Relaxed structures from a DFT study of N on C's site at the Si core of the basal 30° Shockley partial in SiC (P63mc)

They can include metastable forms and reference structures, such as a clean host or a free molecule. Learned potentials proposed many of the starting structures, and made any amorphous part.

The defect in the dipole's cell (C447NSi448, charge +1), relaxed in r2SCAN:
896
Lattice="19.1785 -20.1684 -0.681 18.2296 20.1684 0.7312 0 0 12.3107" pbc="T T T"
Si 11.868 0.265 0.046
Si 20.815 -2.2 0.132
C 15.395 -0.33 0.086
C 17.269 -17.957 0.192
Si 20.836 -17.332 0.196
C 20.886 -15.442 0.25
C 20.896 -5.353 0.242
Si 19.103 -4.729 0.229
C 19.052 -2.834 0.158
C 24.434 -2.799 0.183
Si 15.49 -2.219 0.193
Si 26.205 -2.143 0.205
C 15.551 -15.436 0.286
Si 19.114 -14.808 0.261
C 19.14 -12.914 0.291
C 24.501 -12.926 0.315
Si 15.585 -12.288 0.325
Si 20.925 -12.289 0.292
C 15.592 -10.405 0.325
C 20.932 -10.398 0.303
Si 17.369 -9.772 0.303
Si 22.713 -9.763 0.324
C 17.361 -7.88 0.285
C 22.706 -7.86 0.318
Si 15.582 -7.261 0.299
Si 20.917 -7.245 0.284
C 15.562 -5.376 0.272
Si 13.781 -4.756 0.311
Si 24.471 -4.698 0.278
C 13.742 -2.863 0.276
Si 10.249 -2.318 0.337
C 13.804 -12.906 0.364
C 10.257 -10.393 0.427
C 26.288 -10.402 0.385
Si 12.036 -9.775 0.376
C 12.033 -7.894 0.356
Si 10.252 -7.285 0.417
Si 26.284 -7.213 0.392
C 10.249 -5.414 0.421
C 26.282 -5.294 0.358
Si 28.07 -9.769 0.451
C 28.067 -7.853 0.477
Si 8.479 -4.785 0.495
Si 29.893 -4.698 0.541
C 8.486 -2.907 0.535
C 31.669 -5.342 0.596
C 29.932 -2.774 0.596
Si 8.666 0.248 0.592
C 3.219 -2.845 0.666
Si 4.998 -2.222 0.65
Si 31.759 -2.195 0.688
C 5.072 -0.327 0.749
C 31.866 -0.298 0.825
Si 3.325 0.313 0.777
Si 35.423 0.322 0.838
Si 30.16 0.358 0.949
C 3.424 2.203 0.874
Si 7.05 2.787 0.938
C 8.847 2.115 0.989
C 30.198 2.234 1.02
Si 33.743 2.848 0.963
C 7.089 4.686 0.996
Si 5.303 5.338 0.965
Si 7.111 7.86 1.041
Si 28.479 2.975 1.141
Si 10.697 5.297 1.122
Si 32.019 5.375 1.07
C 10.689 7.213 1.124
C 28.49 4.823 1.16
Si 26.708 5.42 1.239
C 26.708 7.295 1.23
Si 12.472 7.853 1.206
Si 28.487 7.905 1.171
C 12.464 9.755 1.216
Si 24.926 10.399 1.227
C 24.928 12.279 1.223
Si 12.471 12.923 1.248
C 25.001 2.249 1.31
C 12.497 4.684 1.258
C 23.183 4.751 1.32
Si 16.076 5.35 1.327
Si 21.403 5.373 1.341
C 16.052 7.246 1.283
C 21.384 7.264 1.308
Si 17.827 7.876 1.304
Si 23.153 7.896 1.283
C 17.818 9.765 1.292
C 23.15 9.775 1.265
Si 14.248 10.39 1.261
Si 19.596 10.399 1.292
C 14.251 12.294 1.282
C 19.603 12.292 1.299
Si 17.828 12.914 1.308
Si 23.158 12.908 1.269
C 17.852 14.805 1.339
C 23.173 14.791 1.3
Si 16.083 15.437 1.339
Si 21.41 15.431 1.337
Si 25.073 0.354 1.435
C 14.34 2.19 1.421
C 19.706 2.215 1.426
Si 12.523 2.786 1.353
Si 17.916 2.837 1.425
Si 23.22 2.865 1.368
C 17.865 4.726 1.357
C 16.131 17.334 1.4
Si 17.924 17.963 1.417
C 23.348 -0.299 1.521
Si 19.805 0.321 1.533
C 18.001 19.859 1.496
C 18.059 -0.322 1.573
Si 14.451 0.298 1.6
C 19.93 -17.959 1.721
Si 18.168 -17.328 1.74
C 16.394 -2.846 1.732
C 21.731 -2.822 1.694
Si 18.149 -2.21 1.685
Si 23.499 -2.184 1.689
C 12.662 -0.352 1.694
C 18.214 -15.44 1.794
Si 16.447 -14.805 1.825
Si 21.793 -14.815 1.798
C 21.818 -12.916 1.829
Si 18.252 -12.29 1.835
C 18.259 -10.402 1.84
Si 20.038 -9.768 1.839
C 14.694 -7.882 1.847
C 20.03 -7.872 1.825
Si 18.247 -7.253 1.817
C 18.225 -5.365 1.78
C 23.582 -5.334 1.819
Si 16.44 -4.739 1.792
Si 21.78 -4.719 1.775
C 27.207 -2.721 1.818
Si 12.828 -2.234 1.807
C 16.47 -12.914 1.855
Si 12.923 -12.275 1.914
Si 23.606 -12.294 1.851
C 12.927 -10.4 1.906
C 23.609 -10.395 1.869
Si 14.702 -9.772 1.867
Si 25.393 -9.76 1.914
C 25.388 -7.846 1.92
Si 12.913 -7.266 1.883
Si 23.596 -7.231 1.861
C 12.894 -5.38 1.867
Si 11.113 -4.758 1.943
Si 27.189 -4.658 1.906
Si 9.364 -9.774 1.974
C 9.362 -7.9 1.962
Si 7.589 -7.276 2.022
Si 28.966 -7.225 2.034
C 7.597 -5.401 2.045
C 28.977 -5.311 2.05
C 11.067 -2.832 1.95
Si 5.838 -4.75 2.105
Si 7.665 -2.259 2.117
Si 32.582 -4.724 2.161
C 5.875 -2.856 2.163
C 32.628 -2.823 2.226
Si 2.348 -2.209 2.216
Si 29.046 -2.168 2.153
C 7.825 -0.367 2.195
Si 34.433 -2.203 2.266
C 2.418 -0.314 2.294
Si 0.667 0.319 2.317
Si 6.025 0.287 2.277
C 34.515 -0.307 2.362
Si 32.763 0.333 2.407
Si 27.639 0.545 2.358
C 6.125 2.175 2.445
Si 4.344 2.82 2.43
C 29.277 -0.299 2.452
C 32.843 2.218 2.495
C 4.394 4.714 2.488
Si 9.78 2.727 2.619
Si 31.095 2.862 2.573
C 9.791 4.646 2.625
C 31.122 4.746 2.613
Si 8 5.309 2.559
C 8.007 7.223 2.585
C 27.621 2.363 2.698
Si 29.369 5.419 2.693
C 29.375 7.293 2.702
Si 9.792 7.849 2.653
C 9.787 9.757 2.679
Si 11.569 10.392 2.745
Si 25.849 2.919 2.822
C 25.828 4.788 2.795
Si 13.395 5.329 2.799
Si 24.052 5.397 2.843
C 13.375 7.232 2.76
C 18.721 7.255 2.849
C 24.043 7.28 2.82
Si 15.154 7.866 2.81
Si 20.493 7.884 2.845
Si 25.816 7.904 2.776
C 15.143 9.76 2.806
C 20.486 9.77 2.829
C 25.815 9.776 2.758
Si 16.925 10.394 2.828
Si 22.262 10.402 2.809
C 11.569 12.303 2.772
C 16.931 12.292 2.842
C 22.267 12.29 2.81
Si 15.153 12.914 2.831
Si 20.495 12.914 2.839
C 11.606 2.136 2.896
C 22.358 2.229 2.927
Si 15.238 2.824 2.949
C 15.191 4.714 2.867
C 20.528 4.735 2.892
Si 18.744 5.361 2.889
C 15.177 14.809 2.862
C 20.516 14.801 2.87
Si 18.75 15.435 2.888
C 18.794 17.33 2.946
C 26.06 -0.249 2.986
Si 22.446 0.336 3.043
C 17.038 2.206 2.974
Si 20.575 2.848 2.95
C 15.404 -0.334 3.131
C 20.701 -0.312 3.09
Si 17.149 0.31 3.087
C 19.05 -2.834 3.238
Si 20.813 -2.199 3.212
C 17.267 -17.958 3.269
Si 20.836 -17.333 3.272
C 20.887 -15.442 3.327
Si 19.114 -14.809 3.338
C 15.563 -5.377 3.346
C 20.896 -5.354 3.321
Si 19.103 -4.729 3.308
C 13.742 -2.867 3.332
C 24.449 -2.787 3.261
Si 15.491 -2.223 3.258
Si 26.233 -2.122 3.283
Si 11.791 0.255 3.295
C 15.551 -15.436 3.363
C 13.805 -12.907 3.441
C 19.14 -12.914 3.369
C 24.499 -12.923 3.392
Si 15.585 -12.288 3.401
Si 20.925 -12.29 3.369
C 15.592 -10.405 3.4
C 20.931 -10.398 3.38
Si 17.369 -9.772 3.379
Si 22.713 -9.764 3.402
C 12.033 -7.894 3.434
C 17.362 -7.88 3.361
C 22.705 -7.862 3.395
Si 15.582 -7.261 3.376
Si 20.917 -7.245 3.362
C 26.283 -5.299 3.435
Si 13.782 -4.758 3.384
Si 24.477 -4.692 3.356
C 10.256 -10.391 3.505
C 26.288 -10.401 3.462
Si 12.036 -9.775 3.452
Si 28.071 -9.768 3.528
Si 10.252 -7.287 3.485
Si 26.284 -7.213 3.469
C 10.247 -5.417 3.492
C 28.067 -7.852 3.554
Si 8.476 -4.791 3.584
Si 29.895 -4.703 3.628
C 8.473 -2.917 3.646
Si 10.228 -2.317 3.598
C 31.672 -5.349 3.675
C 3.219 -2.844 3.737
C 29.936 -2.804 3.695
Si 4.999 -2.221 3.719
Si 31.75 -2.189 3.777
C 5.081 -0.326 3.792
Si 3.328 0.312 3.835
Si 8.593 0.263 3.841
C 31.86 -0.295 3.935
Si 35.422 0.322 3.917
C 3.426 2.202 3.949
Si 30.11 0.353 4.016
Si 7.036 2.803 4.023
Si 33.741 2.847 4.041
Si 5.3 5.343 4.043
C 8.812 2.139 4.085
C 30.203 2.237 4.11
C 7.082 4.696 4.075
Si 32.018 5.374 4.148
Si 7.111 7.86 4.118
C 10.217 -0.507 4.16
Si 28.473 2.928 4.227
C 28.484 4.799 4.242
Si 10.699 5.297 4.196
C 10.69 7.213 4.2
Si 28.486 7.907 4.249
C 12.502 4.689 4.329
Si 26.71 5.416 4.317
C 26.709 7.293 4.308
Si 12.473 7.852 4.283
C 12.464 9.755 4.293
C 23.149 9.776 4.342
Si 14.249 10.389 4.339
Si 24.926 10.4 4.304
C 24.929 12.281 4.299
Si 12.473 12.921 4.326
Si 23.158 12.909 4.345
C 24.999 2.261 4.385
Si 12.536 2.796 4.425
Si 23.221 2.867 4.444
C 17.864 4.725 4.435
C 23.182 4.753 4.397
Si 16.075 5.348 4.405
Si 21.403 5.374 4.418
C 16.051 7.245 4.361
C 21.384 7.265 4.386
Si 17.827 7.876 4.381
Si 23.153 7.897 4.36
C 17.817 9.765 4.369
Si 19.596 10.398 4.369
C 14.253 12.292 4.359
C 19.603 12.292 4.377
Si 17.828 12.914 4.386
C 17.852 14.805 4.417
C 23.174 14.792 4.373
Si 16.082 15.437 4.417
Si 21.41 15.431 4.412
Si 25.11 0.371 4.495
C 14.357 2.191 4.494
C 19.704 2.215 4.504
Si 17.914 2.835 4.504
C 16.13 17.334 4.477
Si 17.923 17.963 4.495
C 23.365 -0.289 4.583
Si 19.796 0.32 4.612
C 17.999 19.859 4.574
C 18.042 -0.32 4.654
Si 14.536 0.297 4.662
C 19.932 -17.961 4.798
Si 18.168 -17.33 4.818
C 16.383 -2.843 4.81
C 21.734 -2.82 4.769
Si 18.142 -2.209 4.763
Si 23.503 -2.175 4.76
C 12.847 -0.367 4.75
C 18.214 -15.441 4.872
Si 16.446 -14.805 4.903
Si 21.789 -14.811 4.876
C 16.469 -12.914 4.933
C 21.817 -12.913 4.907
Si 18.251 -12.29 4.913
Si 23.606 -12.294 4.929
C 18.258 -10.402 4.918
C 23.61 -10.395 4.948
Si 14.707 -9.777 4.945
Si 20.038 -9.768 4.916
C 14.705 -7.895 4.924
C 20.029 -7.872 4.902
Si 18.245 -7.253 4.894
Si 23.597 -7.231 4.937
C 12.927 -5.42 4.944
C 18.222 -5.364 4.858
C 23.583 -5.334 4.894
Si 16.435 -4.738 4.871
Si 21.782 -4.717 4.851
C 27.198 -2.731 4.897
Si 12.873 -2.261 4.881
Si 12.923 -12.275 4.991
C 12.928 -10.399 4.984
Si 25.393 -9.76 4.992
C 9.364 -7.892 5.04
C 25.388 -7.846 4.998
Si 12.93 -7.286 4.961
Si 11.153 -4.838 5.018
Si 27.188 -4.661 4.983
C 11.167 -3.009 5.02
Si 9.365 -9.771 5.053
Si 7.588 -7.278 5.101
Si 28.965 -7.227 5.112
C 7.589 -5.406 5.125
C 28.973 -5.32 5.131
Si 5.828 -4.756 5.183
Si 32.585 -4.726 5.237
C 5.842 -2.87 5.243
Si 7.601 -2.251 5.199
Si 29.02 -2.153 5.225
C 32.635 -2.828 5.304
Si 2.355 -2.209 5.293
Si 34.435 -2.202 5.344
C 7.614 -0.358 5.295
C 2.435 -0.313 5.37
C 34.524 -0.307 5.442
Si 0.674 0.318 5.394
Si 5.928 0.303 5.369
C 29.16 -0.266 5.52
Si 32.775 0.331 5.475
C 6.1 2.189 5.525
Si 4.333 2.832 5.51
C 32.846 2.219 5.575
Si 31.097 2.864 5.643
C 4.387 4.721 5.566
Si 8.002 5.31 5.636
Si 9.799 2.74 5.687
C 9.796 4.654 5.702
C 31.124 4.748 5.692
C 8.008 7.223 5.663
Si 9.793 7.849 5.73
C 27.59 2.371 5.774
Si 29.37 5.422 5.761
C 13.373 7.23 5.839
C 29.376 7.295 5.776
C 9.787 9.757 5.757
C 25.816 9.778 5.835
Si 11.569 10.391 5.823
C 11.569 12.301 5.85
C 10.244 -0.515 5.899
Si 25.834 2.931 5.896
C 15.189 4.713 5.947
C 25.821 4.797 5.875
Si 13.392 5.326 5.88
Si 24.049 5.402 5.92
C 18.721 7.255 5.927
C 24.041 7.284 5.897
Si 15.153 7.865 5.888
Si 20.493 7.885 5.923
Si 25.816 7.905 5.852
C 15.143 9.759 5.884
C 20.486 9.77 5.907
Si 16.925 10.393 5.906
Si 22.262 10.403 5.886
C 16.931 12.291 5.92
C 22.268 12.292 5.888
Si 15.154 12.913 5.908
Si 20.496 12.915 5.916
C 15.179 14.807 5.94
C 20.517 14.802 5.947
C 25.947 -0.284 6.043
C 11.637 2.154 5.955
C 22.36 2.229 6.004
Si 15.235 2.823 6.03
Si 20.576 2.848 6.027
C 20.528 4.735 5.969
Si 18.745 5.361 5.966
Si 18.751 15.436 5.965
C 18.796 17.331 6.023
Si 22.454 0.336 6.11
Si 27.587 0.554 6.138
C 17.035 2.206 6.056
C 15.395 -0.33 6.242
C 20.707 -0.312 6.163
Si 11.868 0.265 6.202
Si 17.144 0.311 6.185
C 17.267 -17.958 6.349
C 19.052 -2.834 6.313
C 24.431 -2.8 6.34
Si 15.491 -2.219 6.348
Si 20.815 -2.2 6.287
Si 26.204 -2.137 6.349
Si 20.835 -17.332 6.351
C 15.55 -15.437 6.442
C 20.886 -15.442 6.405
Si 19.114 -14.809 6.416
C 19.14 -12.914 6.447
Si 20.925 -12.289 6.447
C 17.361 -7.88 6.44
Si 20.917 -7.245 6.439
C 15.562 -5.376 6.427
C 20.897 -5.353 6.397
Si 19.104 -4.729 6.384
Si 24.471 -4.697 6.433
C 13.742 -2.863 6.431
C 13.803 -12.908 6.521
C 24.501 -12.926 6.47
Si 15.584 -12.289 6.481
C 15.591 -10.405 6.481
C 20.932 -10.398 6.458
C 26.287 -10.402 6.54
Si 12.036 -9.775 6.531
Si 17.368 -9.772 6.458
Si 22.713 -9.763 6.479
C 12.033 -7.894 6.512
C 22.706 -7.86 6.473
Si 15.582 -7.261 6.454
Si 26.284 -7.213 6.548
C 26.28 -5.298 6.515
Si 13.781 -4.756 6.467
Si 10.249 -2.318 6.492
C 10.257 -10.392 6.582
Si 28.07 -9.769 6.607
C 28.067 -7.853 6.633
Si 10.253 -7.286 6.572
C 10.249 -5.414 6.577
Si 8.479 -4.785 6.651
Si 29.896 -4.701 6.699
C 8.486 -2.907 6.691
Si 8.666 0.248 6.747
C 31.673 -5.349 6.752
C 3.218 -2.845 6.821
C 29.939 -2.8 6.762
Si 4.998 -2.222 6.805
Si 31.754 -2.194 6.846
C 5.072 -0.327 6.904
Si 3.324 0.313 6.933
C 31.874 -0.298 6.997
Si 35.421 0.321 6.994
C 3.424 2.203 7.029
Si 30.139 0.345 7.074
C 8.847 2.115 7.144
Si 7.05 2.788 7.093
Si 33.74 2.845 7.118
Si 5.303 5.338 7.12
C 30.198 2.239 7.184
C 7.089 4.686 7.152
Si 32.016 5.372 7.226
Si 7.111 7.86 7.196
Si 28.477 2.975 7.292
C 28.489 4.827 7.316
Si 10.697 5.297 7.277
C 10.689 7.213 7.279
Si 28.486 7.905 7.326
C 12.497 4.684 7.413
Si 26.707 5.423 7.393
C 16.052 7.246 7.438
C 26.708 7.297 7.386
Si 12.472 7.852 7.361
Si 23.152 7.897 7.438
C 12.464 9.755 7.371
C 17.818 9.765 7.447
C 23.149 9.776 7.42
Si 14.249 10.389 7.417
Si 19.596 10.399 7.447
Si 24.926 10.399 7.382
C 14.253 12.291 7.437
C 24.928 12.28 7.378
Si 12.473 12.921 7.403
Si 23.158 12.908 7.425
C 24.997 2.253 7.466
Si 12.523 2.786 7.509
Si 23.219 2.867 7.524
C 17.865 4.726 7.513
C 23.181 4.753 7.475
Si 16.076 5.35 7.482
Si 21.402 5.373 7.496
C 21.383 7.264 7.464
Si 17.827 7.876 7.459
C 19.603 12.292 7.455
Si 17.828 12.914 7.463
C 17.852 14.805 7.495
C 23.173 14.791 7.456
Si 16.082 15.437 7.494
Si 21.41 15.431 7.492
Si 25.065 0.355 7.585
C 14.34 2.19 7.577
C 19.706 2.215 7.581
Si 17.916 2.837 7.581
C 16.131 17.334 7.556
Si 17.923 17.963 7.573
C 18.059 -0.322 7.729
C 23.34 -0.298 7.679
Si 19.805 0.321 7.688
C 17.999 19.859 7.652
C 21.729 -2.823 7.85
Si 18.149 -2.21 7.84
Si 23.497 -2.182 7.842
C 12.663 -0.352 7.849
Si 14.451 0.298 7.755
C 19.93 -17.959 7.876
Si 18.168 -17.328 7.895
C 18.214 -15.44 7.949
C 18.225 -5.365 7.935
Si 16.44 -4.739 7.948
Si 21.78 -4.719 7.93
C 16.394 -2.847 7.887
Si 16.447 -14.805 7.98
Si 21.793 -14.815 7.953
C 16.47 -12.914 8.01
C 21.818 -12.916 7.984
Si 18.252 -12.29 7.99
Si 23.606 -12.293 8.006
C 18.259 -10.402 7.995
C 23.61 -10.395 8.025
Si 14.702 -9.772 8.022
Si 20.038 -9.768 7.994
C 14.694 -7.882 8.002
C 20.03 -7.872 7.98
Si 12.913 -7.266 8.038
Si 18.247 -7.253 7.972
Si 23.596 -7.231 8.017
C 12.894 -5.38 8.022
C 23.582 -5.333 7.975
C 27.206 -2.719 7.971
Si 12.828 -2.234 7.962
Si 12.923 -12.275 8.069
C 12.927 -10.4 8.062
Si 9.364 -9.774 8.13
Si 25.393 -9.76 8.07
C 9.362 -7.9 8.117
C 25.388 -7.845 8.077
Si 11.113 -4.758 8.099
Si 27.189 -4.656 8.058
C 11.067 -2.832 8.106
Si 7.589 -7.276 8.177
Si 28.966 -7.226 8.19
C 7.597 -5.401 8.2
C 28.976 -5.313 8.208
Si 5.838 -4.75 8.26
Si 32.583 -4.725 8.314
C 5.875 -2.856 8.319
Si 7.665 -2.259 8.272
Si 29.043 -2.164 8.296
C 32.631 -2.825 8.384
Si 2.348 -2.209 8.371
Si 34.434 -2.203 8.422
C 7.825 -0.367 8.35
C 2.418 -0.314 8.449
Si 6.025 0.287 8.432
C 34.515 -0.307 8.525
Si 0.667 0.319 8.472
Si 27.623 0.556 8.497
C 29.258 -0.295 8.638
Si 32.762 0.33 8.557
C 6.125 2.175 8.6
Si 4.344 2.82 8.585
C 4.394 4.713 8.643
C 32.842 2.216 8.655
Si 31.092 2.857 8.721
Si 8 5.309 8.715
C 8.007 7.223 8.74
Si 9.78 2.727 8.775
C 9.791 4.646 8.781
C 31.121 4.742 8.774
Si 29.368 5.419 8.847
Si 9.792 7.849 8.808
C 9.787 9.757 8.835
C 27.617 2.371 8.855
C 13.375 7.232 8.915
C 29.376 7.293 8.858
Si 25.816 7.904 8.931
C 25.815 9.776 8.913
Si 11.569 10.391 8.901
C 11.569 12.302 8.928
Si 25.847 2.922 8.974
C 15.191 4.714 9.022
C 20.527 4.736 9.047
C 25.826 4.791 8.95
Si 13.395 5.329 8.954
Si 18.744 5.361 9.044
Si 24.051 5.399 8.998
C 18.721 7.255 9.005
C 24.043 7.281 8.975
Si 15.154 7.866 8.966
Si 20.493 7.885 9
C 15.143 9.76 8.962
C 20.486 9.77 8.984
Si 16.925 10.394 8.984
Si 22.262 10.402 8.964
C 16.931 12.291 8.997
C 22.267 12.29 8.966
Si 15.153 12.914 8.985
Si 20.495 12.914 8.994
C 15.178 14.808 9.018
C 20.516 14.801 9.025
Si 18.75 15.435 9.043
C 26.05 -0.245 9.139
C 11.606 2.136 9.051
C 17.038 2.206 9.129
C 22.356 2.229 9.083
Si 15.238 2.824 9.104
Si 20.574 2.848 9.106
C 18.794 17.329 9.101
C 20.7 -0.312 9.247
Si 17.149 0.31 9.243
Si 22.443 0.336 9.199
C 15.404 -0.334 9.286
C 17.269 -17.957 9.425
Si 20.837 -17.333 9.427
C 19.05 -2.834 9.394
C 24.449 -2.786 9.416
Si 15.491 -2.223 9.413
Si 20.812 -2.199 9.367
Si 26.228 -2.112 9.426
Si 11.791 0.255 9.45
C 15.552 -15.435 9.518
C 20.887 -15.442 9.482
Si 19.114 -14.809 9.493
C 19.14 -12.914 9.524
C 24.499 -12.923 9.547
Si 20.926 -12.29 9.525
C 20.931 -10.398 9.536
Si 17.369 -9.772 9.535
C 17.362 -7.88 9.516
Si 15.582 -7.261 9.531
Si 20.917 -7.245 9.518
C 15.563 -5.377 9.501
C 20.895 -5.354 9.476
Si 13.782 -4.758 9.539
Si 19.103 -4.729 9.463
Si 24.476 -4.69 9.511
C 13.742 -2.867 9.488
C 13.805 -12.907 9.597
Si 15.585 -12.288 9.557
C 15.592 -10.405 9.555
C 26.288 -10.402 9.618
Si 12.036 -9.774 9.607
Si 22.713 -9.764 9.557
C 12.033 -7.894 9.589
C 22.705 -7.862 9.551
Si 10.252 -7.287 9.641
Si 26.284 -7.212 9.625
C 10.247 -5.417 9.647
C 26.284 -5.293 9.592
C 10.256 -10.391 9.66
Si 28.07 -9.769 9.684
C 28.067 -7.852 9.71
Si 8.476 -4.791 9.74
C 31.671 -5.347 9.83
Si 29.894 -4.705 9.781
C 8.473 -2.917 9.801
Si 10.228 -2.317 9.753
C 3.219 -2.844 9.893
C 29.936 -2.79 9.852
Si 5 -2.221 9.875
Si 31.756 -2.194 9.93
C 5.081 -0.327 9.947
Si 3.329 0.312 9.99
Si 8.593 0.263 9.996
C 31.849 -0.298 10.102
Si 35.425 0.322 10.071
Si 30.116 0.356 10.15
C 3.427 2.202 10.104
C 8.812 2.139 10.241
Si 7.036 2.803 10.178
Si 33.743 2.848 10.194
C 7.082 4.696 10.231
Si 5.3 5.343 10.199
C 10.217 -0.507 10.315
C 30.195 2.222 10.279
Si 32.019 5.374 10.302
Si 7.111 7.86 10.274
Si 28.47 2.932 10.374
C 28.485 4.799 10.399
Si 10.699 5.297 10.352
C 10.69 7.213 10.355
Si 12.473 7.852 10.438
Si 28.486 7.907 10.405
C 12.464 9.755 10.449
C 24.999 2.26 10.54
C 12.502 4.689 10.484
Si 26.71 5.416 10.471
C 16.051 7.246 10.516
C 21.384 7.264 10.541
C 26.709 7.292 10.463
Si 17.827 7.876 10.537
Si 23.153 7.897 10.516
C 17.817 9.765 10.525
C 23.15 9.775 10.498
Si 14.248 10.389 10.494
Si 19.596 10.398 10.525
Si 24.926 10.4 10.459
C 14.252 12.292 10.515
C 19.603 12.292 10.533
C 24.929 12.281 10.455
Si 12.472 12.921 10.481
Si 17.828 12.914 10.541
Si 23.158 12.909 10.5
C 23.174 14.792 10.529
Si 25.109 0.372 10.643
C 14.357 2.191 10.649
Si 12.536 2.796 10.58
Si 23.22 2.867 10.599
C 17.864 4.725 10.591
C 23.182 4.753 10.552
Si 16.075 5.348 10.56
Si 21.403 5.374 10.574
C 17.852 14.804 10.573
Si 16.083 15.436 10.572
Si 21.41 15.431 10.567
C 16.132 17.333 10.633
C 23.366 -0.289 10.742
C 19.704 2.215 10.66
Si 17.913 2.835 10.659
Si 17.925 17.963 10.65
C 18.001 19.858 10.73
C 18.041 -0.32 10.81
Si 14.536 0.297 10.817
Si 19.795 0.32 10.768
C 21.735 -2.82 10.924
Si 18.142 -2.209 10.919
Si 23.502 -2.174 10.915
C 12.847 -0.367 10.906
C 19.933 -17.96 10.954
Si 18.17 -17.329 10.973
C 18.215 -15.44 11.027
Si 21.79 -14.811 11.032
Si 18.245 -7.253 11.05
C 18.222 -5.364 11.013
C 23.583 -5.333 11.049
Si 16.435 -4.738 11.026
Si 21.782 -4.717 11.007
C 16.383 -2.843 10.966
Si 12.873 -2.261 11.036
Si 16.448 -14.804 11.058
C 16.47 -12.913 11.088
C 21.817 -12.913 11.062
Si 12.924 -12.274 11.146
Si 18.252 -12.289 11.068
Si 23.606 -12.294 11.085
C 12.928 -10.398 11.139
C 18.259 -10.402 11.073
C 23.61 -10.395 11.103
Si 14.707 -9.777 11.1
Si 20.038 -9.768 11.072
Si 25.393 -9.76 11.147
C 14.705 -7.895 11.08
C 20.029 -7.872 11.058
Si 12.93 -7.286 11.116
Si 23.596 -7.231 11.092
C 12.927 -5.42 11.099
Si 27.19 -4.66 11.138
C 27.206 -2.71 11.055
Si 9.365 -9.771 11.208
C 9.364 -7.892 11.195
C 25.388 -7.845 11.153
Si 11.153 -4.838 11.173
C 11.167 -3.009 11.175
Si 7.588 -7.278 11.256
Si 28.965 -7.229 11.267
C 7.589 -5.406 11.28
C 28.973 -5.316 11.285
Si 5.828 -4.756 11.339
Si 32.586 -4.726 11.392
C 5.843 -2.87 11.398
Si 7.602 -2.251 11.354
Si 2.355 -2.209 11.449
Si 29.02 -2.179 11.372
C 32.637 -2.828 11.459
Si 34.439 -2.203 11.498
C 7.614 -0.357 11.451
C 2.437 -0.313 11.525
Si 0.676 0.318 11.549
Si 5.928 0.303 11.524
C 34.525 -0.307 11.597
Si 32.782 0.336 11.627
N 29.171 -0.256 11.679
C 6.1 2.189 11.68
C 32.848 2.22 11.729
Si 4.333 2.832 11.666
C 4.387 4.721 11.721
Si 9.799 2.74 11.842
Si 31.103 2.866 11.797
C 31.125 4.747 11.847
Si 8.002 5.31 11.792
C 8.008 7.223 11.818
C 27.603 2.353 11.923
C 9.796 4.654 11.857
Si 29.371 5.422 11.917
C 29.377 7.294 11.932
Si 9.793 7.848 11.886
C 9.787 9.757 11.913
Si 25.835 2.923 12.049
C 25.826 4.789 12.03
Si 13.392 5.326 12.035
C 13.373 7.23 11.994
Si 15.153 7.865 12.044
Si 25.817 7.905 12.008
C 15.143 9.76 12.039
C 25.816 9.778 11.99
Si 11.569 10.392 11.979
Si 22.262 10.403 12.042
C 11.569 12.303 12.005
C 22.268 12.291 12.043
C 10.244 -0.515 12.054
C 11.637 2.154 12.11
C 15.189 4.713 12.103
C 20.528 4.735 12.124
Si 18.745 5.361 12.121
Si 24.051 5.398 12.076
C 18.721 7.255 12.082
C 24.044 7.281 12.052
Si 20.493 7.884 12.078
C 20.486 9.77 12.062
Si 16.925 10.393 12.062
C 16.931 12.291 12.075
Si 15.153 12.913 12.063
Si 20.496 12.915 12.072
C 15.178 14.807 12.095
C 20.518 14.802 12.103
Si 18.751 15.436 12.121
C 25.968 -0.288 12.19
C 17.035 2.206 12.211
C 22.36 2.229 12.16
Si 15.234 2.823 12.185
Si 20.576 2.847 12.183
C 18.797 17.331 12.179
C 20.708 -0.312 12.319
Si 17.144 0.311 12.341
Si 22.455 0.336 12.266
Si 27.587 0.557 12.316
